Relaxed structures: Pm-3m Cu3Au(100) on I41/a AgTcO4(001)

2 cells of Cu3Au(100) on 1 of AgTcO4(001), with [01-1] along [100]; the film is strained by −0.8% and −0.8% in the plane and +1.1% along its normal. The learned potential PET-MAD placed the film on the substrate, for up to three pairs of terminations. DFT then relaxed up to 6 Å on each side of the interface, with the rest of the substrate held and the rest of the film rigid, and the same atoms of each slab alone.

The interface (8 Ag, 8 Au, 24 Cu, 32 O and 8 Tc atoms), relaxed in r2SCAN+rVV10:
80
Lattice="5.2266 0 0 0 5.2266 0 0 0 50.4" pbc="T T F"
O 3.758 0.839 6.739
O 1.46 4.388 6.739
Tc 2.61 5.226 7.688
Ag 5.222 2.612 7.821
O 1.785 1.201 8.634
O 3.436 4.027 8.638
O 4.447 1.225 9.727
O 0.774 4.006 9.721
Ag 2.609 2.612 10.603
Tc 5.226 0.001 10.666
O 1.219 0.755 11.625
O 4.009 4.471 11.627
O 4 1.883 12.612
O 1.227 3.343 12.612
Ag 2.613 0 13.579
Tc 0 2.613 13.579
O 0.73 1.387 14.545
O 4.497 3.84 14.545
O 3.343 1.387 15.474
O 1.883 3.84 15.474
Ag 0 0 16.44
Tc 2.613 2.613 16.44
O 1.387 1.883 17.406
O 3.84 3.343 17.406
O 3.84 0.73 18.335
O 1.387 4.497 18.335
Tc 2.613 0 19.302
Ag 0 2.613 19.302
O 1.883 1.227 20.268
O 3.343 4 20.268
O 4.497 1.227 21.197
O 0.73 4 21.197
Tc 0 0 22.163
Ag 2.613 2.613 22.163
O 1.227 0.73 23.129
O 4 4.497 23.129
O 4.005 1.87 24.071
O 1.211 3.364 24.157
Ag 2.6 0.084 24.966
Tc 5.197 2.612 25.08
O 0.702 1.423 26.083
O 4.394 3.794 26.098
O 3.322 1.433 26.929
O 1.951 4.219 26.919
Tc 2.946 2.961 27.627
Ag 0.463 0.275 28.257
O 4.285 3.307 28.838
O 1.729 2.583 28.946
Cu 4.545 1.832 30.232
Cu 1.952 1.293 30.321
Cu 1.569 4.055 30.301
Cu 4.167 4.568 30.286
Au 0.423 0.315 32.145
Au 3.071 2.918 32.145
Cu 3.043 0.299 32.257
Cu 0.448 2.921 32.28
Cu 1.75 1.614 34.062
Cu 4.36 1.611 34.067
Cu 1.745 4.231 34.062
Cu 4.361 4.232 34.067
Au 0.442 0.312 35.942
Cu 3.055 0.312 35.942
Cu 0.442 2.925 35.942
Au 3.055 2.925 35.942
Cu 1.748 1.618 37.825
Cu 4.362 1.618 37.825
Cu 1.748 4.232 37.825
Cu 4.362 4.232 37.825
Au 0.442 0.311 39.687
Cu 3.056 0.312 39.697
Cu 0.443 2.925 39.697
Au 3.056 2.924 39.687
Cu 1.749 1.62 41.565
Cu 4.367 1.621 41.565
Cu 1.754 4.235 41.565
Cu 4.362 4.233 41.565
Cu 3.059 0.312 43.308
Cu 0.445 2.925 43.308
Au 0.444 0.311 43.446
Au 3.057 2.924 43.446

The strained slab of Pm-3m Cu3Au(100) alone (8 Au and 24 Cu atoms), relaxed in r2SCAN+rVV10:
32
Lattice="5.2266 0 0 0 5.2266 0 0 0 26.88" pbc="T T F"
Cu 1.739 1.632 6.916
Cu 4.352 1.632 6.916
Cu 1.739 4.245 6.916
Cu 4.352 4.246 6.916
Au 0.432 0.326 8.73
Cu 3.046 0.326 8.723
Cu 0.432 2.939 8.723
Au 3.046 2.939 8.73
Cu 1.738 1.633 10.604
Cu 4.352 1.633 10.604
Cu 1.739 4.246 10.604
Cu 4.352 4.246 10.604
Au 0.432 0.326 12.477
Cu 3.046 0.326 12.477
Cu 0.432 2.94 12.477
Au 3.046 2.94 12.477
Cu 1.739 1.633 14.36
Cu 4.352 1.633 14.36
Cu 1.739 4.246 14.36
Cu 4.352 4.246 14.36
Au 0.433 0.326 16.221
Cu 3.047 0.326 16.232
Cu 0.433 2.939 16.232
Au 3.046 2.939 16.221
Cu 1.739 1.634 18.1
Cu 4.358 1.636 18.1
Cu 1.745 4.249 18.1
Cu 4.353 4.248 18.1
Cu 3.049 0.326 19.843
Cu 0.436 2.94 19.843
Au 0.435 0.325 19.981
Au 3.048 2.938 19.981

The interface (8 Ag, 8 Au, 24 Cu, 32 O and 8 Tc atoms), relaxed in r2SCAN+rVV10:
80
Lattice="5.2266 0 0 0 5.2266 0 0 0 50.4" pbc="T T F"
O 3.758 0.839 6.655
O 1.46 4.388 6.654
Tc 2.61 5.226 7.604
Ag 5.222 2.612 7.737
O 1.785 1.201 8.55
O 3.436 4.027 8.554
O 4.447 1.225 9.643
O 0.774 4.006 9.636
Ag 2.609 2.612 10.519
Tc 5.226 0.001 10.582
O 1.219 0.755 11.541
O 4.009 4.471 11.543
O 4 1.883 12.528
O 1.227 3.343 12.528
Ag 2.613 0 13.494
Tc 0 2.613 13.494
O 0.73 1.387 14.46
O 4.497 3.84 14.46
O 3.343 1.387 15.39
O 1.883 3.84 15.39
Ag 0 0 16.356
Tc 2.613 2.613 16.356
O 1.387 1.883 17.322
O 3.84 3.343 17.322
O 3.84 0.73 18.251
O 1.387 4.497 18.251
Tc 2.613 0 19.217
Ag 0 2.613 19.217
O 1.883 1.227 20.183
O 3.343 4 20.183
O 4.497 1.227 21.113
O 0.73 4 21.113
Tc 0 0 22.079
Ag 2.613 2.613 22.079
O 1.227 0.73 23.045
O 4 4.497 23.045
O 4.039 1.851 24.031
O 1.189 3.375 24.033
Ag 2.615 5.222 24.942
Tc 0.002 2.61 25.022
O 0.824 1.428 25.987
O 4.405 3.787 25.992
O 3.466 1.308 26.826
O 1.767 3.903 26.83
Tc 2.616 2.605 27.617
Ag 0.004 5.216 28.217
O 1.479 1.857 28.739
O 3.755 3.349 28.741
Au 3.981 1.189 30.646
Au 1.253 4.008 30.646
Cu 1.36 1.364 30.658
Cu 3.874 3.832 30.661
Cu 0.003 2.598 32.502
Cu 2.616 2.597 32.478
Cu 0.004 5.211 32.533
Cu 2.617 5.211 32.514
Cu 1.308 1.289 34.371
Au 3.919 1.296 34.398
Au 1.315 3.898 34.398
Cu 3.925 3.906 34.371
Cu 0.003 2.597 36.272
Cu 2.617 2.597 36.272
Cu 0.003 5.211 36.272
Cu 2.617 5.211 36.272
Cu 1.31 1.291 38.154
Au 3.923 1.291 38.154
Au 1.31 3.904 38.154
Cu 3.923 3.904 38.154
Cu 0.003 2.597 40.025
Cu 2.613 2.593 40.025
Cu 0 5.207 40.025
Cu 2.616 5.21 40.025
Cu 1.311 1.29 41.912
Au 3.926 1.29 41.902
Au 1.312 3.904 41.902
Cu 3.924 3.903 41.912
Cu 0.005 2.595 43.732
Cu 2.619 2.596 43.732
Cu 0.005 5.21 43.732
Cu 2.619 5.209 43.732

The strained slab of Pm-3m Cu3Au(100) alone (8 Au and 24 Cu atoms), relaxed in r2SCAN+rVV10:
32
Lattice="5.2266 0 0 0 5.2266 0 0 0 26.88" pbc="T T F"
Au 3.922 1.289 6.902
Au 1.309 3.902 6.902
Cu 1.309 1.289 7.016
Cu 3.922 3.902 7.016
Cu 0.002 2.595 8.767
Cu 2.615 2.595 8.767
Cu 0.002 5.209 8.767
Cu 2.615 5.209 8.767
Cu 1.308 1.289 10.629
Au 3.922 1.289 10.648
Au 1.308 3.902 10.648
Cu 3.922 3.902 10.629
Cu 0.002 2.596 12.52
Cu 2.615 2.596 12.52
Cu 0.002 5.209 12.52
Cu 2.615 5.209 12.52
Cu 1.308 1.289 14.403
Au 3.922 1.289 14.403
Au 1.308 3.902 14.403
Cu 3.922 3.902 14.403
Cu 0.001 2.595 16.273
Cu 2.612 2.592 16.274
Cu 2.614 5.208 16.273
Cu 5.225 5.205 16.274
Cu 1.309 1.289 18.16
Au 3.924 1.289 18.151
Au 1.311 3.902 18.151
Cu 3.923 3.902 18.16
Cu 0.004 2.594 19.98
Cu 2.617 2.595 19.98
Cu 0.004 5.208 19.98
Cu 2.617 5.207 19.98
